Relaxed structures: amorphous La41Al28Hf17Si14 oxide

A learned potential made each cell by melting and quenching, and DFT then relaxed it at 0 K.

A cell of the glass, with its volume free (Al11Hf6La15O61Si5), relaxed in r2SCAN+rVV10:
98
Lattice="11.1147 0 0 0 11.1147 0 0 0 11.1147" pbc="T T T"
Si 7.033 7.929 0.135
La 2.551 1.431 0.215
La 1.553 8.935 0.282
O 7.04 9.536 0.292
O 5.552 7.253 0.525
O 3.383 3.76 0.605
O 8.682 0.85 0.759
O 9.627 4.095 0.754
O 3.285 10.423 0.974
O 8.201 7.328 1.08
O 2.883 7.232 1.346
O 6.12 1.904 1.376
Hf 8.121 2.736 1.365
O 1.01 2.369 1.815
Si 4.436 7.274 1.761
La 9.133 9.641 1.879
O 6.92 4.397 1.991
O 0.31 9.745 2.305
La 2.022 4.914 2.486
O 4.64 5.848 2.525
Al 3.834 10.077 2.589
La 9.021 5.676 2.67
O 4.772 8.552 2.719
O 0.187 6.176 2.89
Al 5.53 1.838 2.986
O 9.185 3.168 3.037
O 4.425 0.518 3.124
Hf 10.86 2.041 3.288
Al 5.779 4.754 3.317
O 9.517 0.512 3.504
O 7.266 9.979 3.58
O 4.85 3.296 3.696
O 2.646 9.694 3.848
O 8.879 7.835 3.858
Al 0.945 10.235 3.868
O 6.864 1.597 4.103
O 1.071 0.829 4.309
O 6.753 5.688 4.408
Al 8.079 0.281 4.49
O 0.329 3.56 4.499
O 2.563 5.737 4.627
Si 7.847 8.825 4.594
La 0.417 7.144 5.041
La 3.252 1.041 5.122
O 9.457 5.262 5.225
La 4.285 8.007 5.229
O 0.296 9.501 5.33
O 8.792 9.905 5.399
Si 10.595 4.198 5.744
O 6.758 8.288 5.657
Al 6.6 2.156 5.781
Al 7.723 5.313 5.795
Al 2.378 4.804 6.103
O 4.231 10.134 6.115
O 7.684 0.818 6.239
O 2.62 3.056 6.332
O 7.203 3.697 6.253
O 0.642 5.088 6.517
O 2.428 7.632 6.629
Al 9.996 9.624 6.61
O 5.105 1.812 6.665
O 10.015 3.095 6.754
O 10.61 8.03 7.143
O 7.852 6.246 7.286
O 2.549 0.572 7.425
O 3.447 5.16 7.444
O 5.051 7.467 7.565
O 10.665 11.007 7.574
La 1.478 9.537 7.692
Al 7.712 10.952 7.692
La 0.791 2.064 7.762
Hf 6.927 7.961 7.754
O 8.59 9.403 7.879
Hf 4.122 3.107 7.975
Hf 4.355 10.79 8.013
O 6.245 10.143 8.261
Hf 3.276 7.024 8.442
La 8.105 3.498 8.487
O 5.643 3.965 8.805
O 8.028 1.019 8.936
O 3.524 9.23 8.904
O 2.468 3.134 9.232
La 10.026 7.298 9.21
O 4.507 1.275 9.35
O 1.396 7.639 9.292
O 9.778 5 9.411
O 7.304 7.459 9.709
O 10.681 2.613 9.851
La 10.046 0.181 10.009
O 3.57 5.796 10.001
O 1.23 11.112 10.091
Al 2.484 4.496 10.371
Si 10.548 4.099 10.545
O 7.4 3.196 10.635
La 6.427 0.549 10.655
O 10.28 9.089 10.794
O 0.863 4.813 10.916
La 5.546 4.632 11.071

A cell of the glass, with its volume free (Al10Hf7La16O63Si5), relaxed in r2SCAN+rVV10:
101
Lattice="11.2185 0 0 0 11.2185 0 0 0 11.2185" pbc="T T T"
Al 10.343 7.853 0.009
La 3.47 1.613 0.12
O 4.117 8.313 0.137
La 1.836 9.439 0.214
La 5.739 4.466 0.418
O 8.765 7.894 0.698
Hf 10.875 1.186 0.931
O 7.547 2.776 1.008
Al 8.994 3.79 1.022
O 3.601 5.95 1.04
O 6.183 10.798 1.077
O 0.295 7.677 1.307
La 1.66 4.42 1.412
O 6.498 6.882 1.43
O 10.543 3.221 1.602
O 3.364 10.979 1.647
O 9.051 0.808 1.734
O 1.5 1.959 1.748
O 0.455 10.716 1.77
Al 8.199 6.808 1.913
O 3.751 3.377 1.95
O 8.543 5.085 2.157
Al 7.59 1.542 2.468
O 5.737 1.677 2.72
O 6.049 4.432 2.733
Hf 5.073 10.913 2.783
La 4.771 6.89 2.934
Hf 1.835 0.323 3.055
Al 4.939 3.163 3.213
O 8.773 7.268 3.502
La 11.138 8.04 3.51
O 0.957 5.622 3.632
O 4.627 9.094 3.557
O 8.064 2.768 3.703
Al 7.631 4.546 3.669
O 7.191 11.201 3.719
O 1.388 9.845 4.112
O 3.641 0.455 4.193
O 9.568 9.823 4.172
La 10.724 3.334 4.29
O 0.809 1.372 4.421
O 6.539 5.935 4.574
Si 8.048 10.129 4.608
O 3.84 5.935 4.918
Al 7.763 7.18 4.916
O 4.817 3.444 4.956
O 7.144 8.822 4.972
O 8.859 4.772 5.077
Hf 1.943 5.726 5.439
O 1.43 3.791 5.602
La 3.206 9.394 5.558
O 1.32 7.64 5.728
La 7.444 1.831 5.829
Al 5.311 5.092 5.751
La 10.871 10.989 5.83
La 2.98 2.079 5.998
O 9.8 1.986 6.059
O 8.21 10.857 6.089
O 8.108 6.907 6.602
O 2.005 11.156 6.614
O 6.737 4.162 6.657
Al 8.263 5.167 6.711
O 4.878 10.008 7.061
O 5.405 1.35 7.231
O 5.166 6.228 7.155
O 1.851 5.673 7.53
O 10.049 9.012 7.581
La 7.457 9.05 7.581
O 3.951 3.623 7.82
Si 4.995 0 8.132
O 1.493 2.308 8.124
O 9.345 4.872 8.062
La 0.768 7.643 8.245
O 10.88 0.154 8.284
O 7.72 2.177 8.368
La 10.186 2.448 8.369
Hf 5.868 3.116 8.398
Hf 1.71 0.179 8.645
Hf 2.177 4.082 8.739
Si 5.567 6.261 8.702
O 2.005 9.459 8.89
O 3.696 0.56 8.965
Al 10.043 10 9.047
O 6.38 7.593 9.116
O 6.381 4.933 9.224
O 6.074 10.727 9.219
O 0.168 4.38 9.513
Si 9.96 5.191 9.557
O 8.418 10.001 9.648
O 4.285 6.121 9.736
O 10.244 6.746 9.831
O 5.542 2.508 10.277
O 10.949 9.219 10.317
O 9.884 1.496 10.444
O 1.938 7.03 10.414
La 7.585 0.947 10.549
O 1.41 0.543 10.639
O 2.701 3.736 10.62
O 9.004 4.559 10.683
Si 3.452 6.893 10.912
La 6.566 8.849 11.104

A cell of the glass, with its volume free (Al11Hf6La15O63Si6), relaxed in r2SCAN+rVV10:
101
Lattice="11.2962 0 0 0 11.2962 0 0 0 11.2962" pbc="T T T"
O 9.865 3.058 0.087
Al 6.336 0.596 0.343
La 6.484 6.376 0.54
O 10.667 5.543 0.732
O 8.546 7.651 0.721
Al 11.083 9.867 0.821
Al 8.843 0.066 0.867
O 7.348 4.191 1.101
O 2.741 7.767 1.126
O 5.407 8.397 1.141
Al 3.97 2.218 1.202
La 0.864 1.631 1.306
O 5.7 1.885 1.347
Hf 0.877 6.781 1.301
La 3.656 10.071 1.339
O 7.201 10.681 1.343
O 1.295 10.555 1.425
O 4.109 3.972 1.469
O 9.615 10.023 1.88
Hf 8.938 3.313 1.989
O 8.824 1.368 2.096
O 11.145 8.261 2.108
Al 6.52 9.263 2.124
Al 9.254 8.078 2.321
O 3.039 1.391 2.43
Hf 5.912 3.755 2.515
O 1.521 5.923 2.898
O 10.698 3.35 3.042
O 5.761 5.751 3.012
O 7.723 8.561 3.172
O 5.443 10.157 3.179
O 9.438 6.558 3.336
O 2.972 9.032 3.549
O 0.571 0.939 3.643
O 7.737 3.772 3.575
La 3.671 6.518 3.705
La 0.831 9.955 3.861
La 8.186 11.048 3.991
O 5.33 2.71 4.11
Al 10.839 2.133 4.41
Al 4.399 9.558 4.426
La 11.086 5.345 4.463
La 3.252 2.2 4.746
La 7.522 6.337 4.682
O 10.031 10.104 4.915
O 9.272 1.623 4.988
O 3.314 4.72 5.198
O 4.84 8.087 5.294
O 4.067 11.038 5.316
O 0.695 3.047 5.442
La 7.261 2.788 5.688
O 9.229 4.636 5.685
O 0.11 7.73 5.722
O 6.734 0.212 5.802
O 8.488 8.276 6.017
O 1.109 10.109 6.343
Si 5.229 0.207 6.397
O 6.559 4.908 6.432
Hf 10.332 9.318 6.65
O 4.817 1.745 6.769
O 2.432 6.79 6.827
Al 3.218 5.127 6.894
O 0.178 5.506 7.023
Si 0.832 6.981 6.992
Al 1.012 2.936 7.176
O 1.74 1.297 7.338
Si 8.102 7.905 7.543
Hf 9.617 4.584 7.629
La 4.46 8.169 7.646
Si 1.009 11.168 7.566
O 4.969 10.578 7.717
O 2.365 3.868 7.797
O 8.845 6.47 7.849
O 10.671 11.133 7.798
O 10.786 2.909 8.011
O 4.466 5.635 8.027
O 6.588 7.867 7.973
O 8.045 3.336 8.125
O 0.469 8.008 8.232
Hf 6.276 4.655 8.445
O 9.068 8.96 8.363
O 1.711 10.574 8.925
La 3.998 1.068 9.059
La 9.432 1.449 9.277
O 5.137 3.226 9.322
Al 1.294 8.967 9.495
O 10.335 5.014 9.588
O 7.201 5.738 9.795
O 2.969 8.467 9.854
La 9.586 7.194 10.086
La 3.139 4.262 10.166
O 1.754 6.287 10.703
O 4.365 6.314 10.722
O 7.849 0.843 10.775
O 0.18 8.702 10.825
Si 10.84 4.304 10.949
Si 3.086 7.228 10.917
O 4.919 11.218 10.898
O 0.995 3.635 11.031
O 2.995 1.957 11.06
O 10.436 0.106 11.253

A cell of the glass, with its volume free (Al10Hf7La16O63Si5), relaxed in r2SCAN+rVV10:
101
Lattice="11.1938 0 0 0 11.1938 0 0 0 11.1938" pbc="T T T"
La 10.877 6.976 0.359
La 1.264 10.679 0.55
O 6.206 8.392 0.815
O 10.209 0.468 0.877
Hf 8.53 1.662 1.127
O 7.519 6.193 1.294
O 7.5 11.01 1.343
Al 4.121 1.585 1.54
Hf 9.253 9.828 1.543
O 2.396 1.236 1.696
O 0.59 5.326 1.653
La 0.753 2.99 1.767
O 9.546 3.278 1.847
O 11.062 8.923 1.802
O 3.503 5.728 1.871
Si 7.073 7.619 1.963
La 3.832 8.156 2.024
O 6.983 2.331 2.243
La 5.969 4.687 2.4
O 4.169 3.092 2.505
O 2.118 9.682 2.474
O 4.85 0.304 2.562
O 8.363 8.327 2.612
Al 1.897 5.727 2.734
O 5.958 7.347 3.133
O 8.978 0.546 3.156
Hf 6.716 0.497 3.327
Al 9.192 4.01 3.429
Al 0.817 8.772 3.422
O 1.786 7.269 3.49
O 2.016 4.168 3.66
O 0.316 1.621 3.831
Si 3.53 3.558 3.94
O 7.707 4.743 3.94
La 2.836 0.046 4.021
O 10.46 5.059 4.032
O 4.127 8.855 4.235
Si 9.99 1.193 4.277
O 10.479 8.667 4.346
O 6.769 9.961 4.313
O 9.338 2.668 4.655
O 4.434 4.655 4.704
Al 5.843 8.506 4.675
O 3.418 2.216 4.798
O 1.33 9.713 4.997
O 6.735 1.393 5.087
La 9.114 6.974 5.069
O 10.023 0.239 5.561
La 0.25 3.789 5.594
O 6.854 7.275 5.59
Al 10.652 9.765 5.784
La 7.163 3.497 5.962
La 2.887 8.318 6.098
O 3.799 0.2 6.254
O 1.869 5.731 6.25
O 9.004 9.133 6.449
O 5.297 9.056 6.516
Al 3.653 1.973 6.593
O 9.202 4.654 6.615
La 7.306 10.797 6.658
O 2.258 3.125 6.828
O 4.957 3.225 6.952
Hf 3.675 4.833 6.997
O 10.759 6.988 7.005
Al 6.079 7.604 7.133
O 4.712 6.484 7.181
O 0.215 9.767 7.385
Si 0.865 6.2 7.51
O 7.621 1.914 7.779
Al 4.119 10.984 7.937
O 0.362 4.792 8.209
O 1.946 7.111 8.288
O 2.925 9.706 8.318
O 3.63 1.466 8.394
O 7.141 7.893 8.483
Hf 9.364 4.593 8.557
O 5.718 10.947 8.632
La 9.539 8.684 8.652
Al 1.202 10.217 8.675
O 8.953 11.105 8.738
O 7.375 4.509 8.826
Si 8.688 1.483 8.955
O 9.914 2.621 8.973
O 3.525 4.459 8.97
La 1.618 2.693 9.095
La 5.603 2.741 9.386
O 1.173 0.505 9.551
O 9.486 6.212 9.746
Hf 2.849 8.119 9.852
O 0.848 9.01 9.976
La 6.789 6.372 10.207
O 4.416 6.919 10.17
O 7.875 1.766 10.397
La 5.827 10.476 10.886
Hf 3.435 5.21 10.979
O 2.128 3.655 11.14
O 2.028 6.838 11.14
O 9.095 8.857 11.082
O 3.536 9.531 11.148
O 4.858 1.413 11.181
O 5.336 4.512 11.185

A cell of the glass, with its volume free (Al11Hf6La15O61Si5), relaxed in r2SCAN+rVV10:
98
Lattice="11.0156 0 0 0 11.0156 0 0 0 11.0156" pbc="T T T"
O 0.739 3.142 0.01
O 3.142 5.054 0.005
O 1.864 10.412 0.004
O 6.04 1.828 0.295
O 9.235 7.452 0.618
O 9.292 1.759 0.728
Al 1.945 4.079 0.894
La 7.673 3.66 1.24
O 1.172 5.497 1.523
O 2.603 7.934 1.547
O 5.389 8.51 1.471
La 8.857 10.59 1.578
O 4.028 0.46 1.684
Si 5.419 1.269 1.689
La 4.754 6.266 1.73
O 2.729 3.18 2.116
La 1.652 0.983 2.192
O 9.646 5.01 2.161
O 6.518 0.297 2.445
O 7.015 5.925 2.401
Al 1.502 6.911 2.414
Hf 8.786 6.965 2.53
O 10.997 10.438 2.491
O 5.424 2.592 2.671
O 0.016 7.689 2.983
O 8.264 8.827 2.994
La 4.759 9.717 3.432
O 10.624 2.344 3.586
Al 9.886 3.977 3.602
O 8.131 3.552 3.728
O 4.189 5.243 3.685
Al 0.588 9.341 3.688
Hf 3.781 3.23 3.878
O 1.997 6.623 4.045
O 2.242 9.964 4.071
O 9.031 0.274 4.248
O 2.679 1.598 4.204
O 5.407 7.658 4.38
La 6.985 1.53 4.528
O 8.97 6.656 4.513
La 6.811 5.254 4.725
Si 10.102 1.353 4.803
O 10.804 4.737 4.925
Hf 0.094 6.747 5.083
O 6.428 10.147 5.135
O 5.488 3.321 5.2
Al 2.991 5.734 5.195
O 10.983 8.881 5.257
O 0.403 0.816 5.547
La 8.461 8.977 5.452
O 2.765 4.006 5.556
Hf 2.324 0.262 5.795
O 4.319 0.523 5.865
O 9.327 2.278 5.946
Si 5.325 7.487 5.993
O 4.366 6.185 6.237
O 1.719 6.472 6.459
O 6.773 6.977 6.546
O 6.841 1.292 6.812
La 0.621 3.381 6.823
O 10.095 7.165 6.815
O 4.627 8.669 6.865
Hf 5.684 10.51 7.002
O 2.314 1.824 7.304
La 4.588 2.783 7.267
O 8.558 4.574 7.323
O 9.566 10.405 7.329
O 2.134 10.11 7.528
Hf 8.291 2.481 7.777
Al 9.714 5.807 7.804
La 0.146 9.014 7.889
O 7.152 9.517 7.883
La 3.053 7.087 8.224
O 6.564 3.327 8.488
O 0.149 5.09 8.456
Al 8.425 10.442 8.632
O 4.949 0.565 8.688
O 10.129 2.284 8.716
O 4.383 5.137 8.716
La 6.825 5.554 8.778
O 8.938 6.746 9.108
O 7.823 0.972 9.217
La 2.65 0.728 9.374
O 3.802 2.817 9.795
O 1.424 7.79 9.824
Al 6.219 0.802 9.907
O 9.114 9.56 9.978
Si 4.29 4.304 10.143
Al 8.396 7.998 10.211
O 4.065 8.6 10.218
O 6.629 7.701 10.304
O 9.015 4.144 10.437
Al 10.096 2.675 10.455
La 10.715 5.79 10.722
O 6.262 10.253 10.709
Si 5.56 8.828 10.899
O 5.676 4.701 10.954
Al 2.385 8.738 11.006

A cell of the glass, with its volume free (Al10Hf6La16O63Si6), relaxed in r2SCAN+rVV10:
101
Lattice="11.0862 0 0 0 11.0862 0 0 0 11.0862" pbc="T T T"
O 10.574 4.819 0.135
O 9.759 1.178 0.302
Al 6.549 9.077 0.25
O 5.546 1.148 0.435
O 7.089 5.557 0.433
O 5.294 7.751 0.377
O 2.713 8.258 0.541
O 8.061 9.869 0.943
Hf 0.251 6.322 1.137
O 2.153 5.553 1.207
La 1.928 3.206 1.316
Al 9.578 8.999 1.289
Al 5.995 6.52 1.419
La 5.921 3.415 1.527
Al 4.072 8.889 1.467
O 3.167 10.524 1.641
O 8.496 3.679 1.828
O 5.649 9.744 1.773
O 4.652 5.556 1.924
O 9.825 7.395 1.918
O 10.912 10.017 1.874
O 3.866 2.289 2.114
Hf 4.87 0.578 2.269
La 9.652 0.894 2.59
O 0.747 1.734 2.75
O 10.994 4.898 2.791
O 6.886 7.134 2.753
O 1.279 7.351 2.863
O 6.597 1.469 2.999
Hf 2.978 6.247 3.009
O 3.922 8.117 3.082
Al 9.429 4.187 3.242
La 2.04 9.752 3.698
O 2.749 4.396 3.826
O 6.238 4.267 3.874
Al 6.989 5.858 3.951
O 8.613 10.256 3.991
O 9.5 2.679 4.178
La 6.443 9.042 4.171
O 8.66 5.441 4.261
O 4.535 10.896 4.29
La 10.788 6.799 4.472
La 1.147 2.895 4.642
O 0.026 9.396 4.778
La 7.158 2.441 5.048
O 2.676 6.574 5.239
Si 9.546 9.596 5.164
O 2.351 0.776 5.316
O 6.162 6.699 5.278
O 4.654 2.255 5.428
O 8.938 8.092 5.415
Si 4.008 0.769 5.578
La 4.445 4.726 5.721
O 11.026 4.792 5.679
O 2.621 9.058 6.101
O 6.817 9.823 6.403
O 9.591 10.599 6.45
Si 2.407 7.508 6.565
O 6.46 4.16 6.857
La 7.924 6.264 6.857
O 4.335 0.086 7.015
O 8.944 3.823 6.971
Si 10.536 4.011 7.003
O 0.384 2.668 7.076
O 0.868 7.32 7.133
Al 8.07 10.65 7.328
La 1.279 10.833 7.322
O 7.638 1.213 7.8
O 3.239 4.289 7.762
O 3.447 7.176 7.779
La 5.036 8.992 7.787
O 2.42 1.574 8.235
O 0.095 4.862 8.294
O 6.466 7.206 8.272
Hf 7.446 3.17 8.381
O 9.581 7.376 8.532
Al 0.113 6.64 8.59
Hf 1.702 3.279 8.682
O 5.456 2.593 8.755
O 8.406 9.81 8.841
Al 4.459 3.967 9.037
O 2.617 10.033 9.131
O 10.952 0.32 9.211
O 7.989 5.105 9.164
O 9.476 2.748 9.413
La 4.172 0.768 9.504
Si 8.945 8.47 9.565
O 5.207 5.357 9.731
Al 6.753 6.276 9.784
O 5.835 10 9.936
Si 10.522 1.646 10.028
O 3.163 3.567 10.211
O 0.862 6.9 10.154
La 3.218 6.558 10.262
La 7.596 0.608 10.438
O 0.832 2.421 10.385
O 7.686 7.826 10.429
O 7.264 2.923 10.528
O 10.102 8.842 10.647
Hf 8.716 4.268 10.979
La 1.202 9.9 10.962
